Relaxed surfaces of Au2InAlTe4 (I-4)

Miller indices refer to the conventional cell with roughly a = 6.4 Å, c = 12.4 Å. A slab's termination, or an adsorbate's site, needn't be the most stable one. Unless it was free, the lattice is the bulk crystal's, which may come from another functional.

A (101) slab (3 Al, 6 Au, 3 In and 12 Te atoms), relaxed in r2SCAN with the first 11 atoms held:
24
Lattice="6.347 0 0 -3.1735 7.0386 0 0 0 30.5916" pbc="T T F"
Au 3.174 2.804 12.091
Te 1.506 0.748 12.835
In 0 5.608 13.507
Te 4.765 3.391 14.256
Al 0 1.373 14.924
Te 1.667 6.36 15.66
Au 3.174 4.177 16.34
Te 1.582 2.033 16.944
Au 0 6.981 17.756
Te -1.667 4.925 18.501
In 0 2.746 19.173
Te 1.508 3.42 7.32
Te -1.617 5.939 8.241
In 2.561 1.425 8.843
Al 0.027 4.172 9.282
Te 4.947 2.052 10.146
Au -2.718 7.027 10.411
Te 1.617 4.955 11.275
Te 4.835 0.449 19.869
Al 3.239 5.467 20.678
Te 1.833 3.272 21.276
Au 2.865 0.467 21.594
Au -0.141 4.625 22.273
Te -2.103 6.176 22.989

A (100) slab (4 Al, 8 Au, 4 In and 16 Te atoms), relaxed in r2SCAN with the first 12 atoms held:
32
Lattice="6.347 0 0 0 12.5651 0 0 0 27.0248" pbc="T T F"
Au 0 0 11.926
Au 3.174 3.141 11.926
In 0 6.283 11.926
Al 3.174 9.424 11.926
Te 4.756 10.924 13.432
Te 1.506 1.642 13.517
Te 1.667 7.924 13.508
Te 4.765 4.641 13.593
In 3.174 0 15.099
Al 0 3.141 15.099
Au 3.174 6.283 15.099
Au 0 9.424 15.099
Te 5.159 4.878 6.79
Te 1.155 1.551 6.991
Al 6.208 3.302 8.455
Au 3.31 5.049 8.544
In 2.821 0.794 8.917
Au 6.234 9.472 10.004
Te 4.939 1.752 10.334
Te 1.459 4.515 10.275
Te 4.405 7.706 10.311
Te 1.826 11.107 10.412
Te 1.347 4.824 16.612
Te 5.115 1.424 16.713
Te 4.581 8.035 16.691
Te 1.714 10.797 16.75
Au 3.286 3.19 17.021
In 0.352 7.077 18.108
Au 6.21 11.332 18.481
Al 3.312 9.585 18.57
Te 2.019 7.833 20.034
Te 4.361 11.16 20.235

A (101) slab (3 Al, 6 Au, 3 In and 12 Te atoms), relaxed in r2SCAN with the first 12 atoms held:
24
Lattice="6.347 0 0 -3.1735 7.0386 0 0 0 30.6555" pbc="T T F"
Al 0 1.373 11.419
Te 1.667 6.36 12.155
Au 3.174 4.177 12.835
Te 1.582 2.033 13.439
Au 0 6.981 14.252
Te -1.667 4.925 14.996
In 0 2.746 15.668
Te 4.765 0.529 16.416
Al 3.174 5.55 17.084
Te 1.667 3.498 17.82
Au 3.174 1.315 18.501
Te -1.591 6.21 19.105
Te 1.214 4.851 7.417
Au 2.998 6.52 8.261
Au 2.948 3.608 8.97
Te 1.647 0.925 9.385
In 0.132 5.679 9.869
Te -1.492 3.488 10.783
Au 0.621 4.079 20.231
Te 4.755 2.318 20.489
In 6.299 0.03 21.29
Al 2.475 2.825 21.687
Te 1.526 5.119 22.506
Te 1.706 0.948 23.206

A (110) slab (3 Al, 6 Au, 3 In and 12 Te atoms), relaxed in r2SCAN with the first 8 atoms held:
24
Lattice="7.7209 0 0 -2.5034 7.3038 0 0 0 25.6741" pbc="T T F"
Au 3.86 0 11.712
Te 3.98 2.747 11.658
Al -1.252 3.652 11.712
Te -1.203 6.301 11.766
Te -0.063 2.736 13.896
Au 0 0 13.956
In 2.609 3.652 13.956
Te 2.609 6.476 14.016
Te 4.08 2.708 6.813
Te -1.128 6.655 7.193
Au 6.155 4.074 7.798
Al 3.494 0.591 8.183
Au 2.768 2.92 9.129
Te 2.489 6.159 9.429
In 5.075 7.209 9.49
Te 0.031 2.747 9.596
Te -1.12 6.268 16.142
Al 3.802 0.012 16.187
Te 3.998 2.663 16.19
Au -0.802 3.237 16.454
In 7.388 0.595 17.604
Au 2.185 3.826 17.783
Te 2.546 6.514 18.332
Te -0.003 2.953 18.986
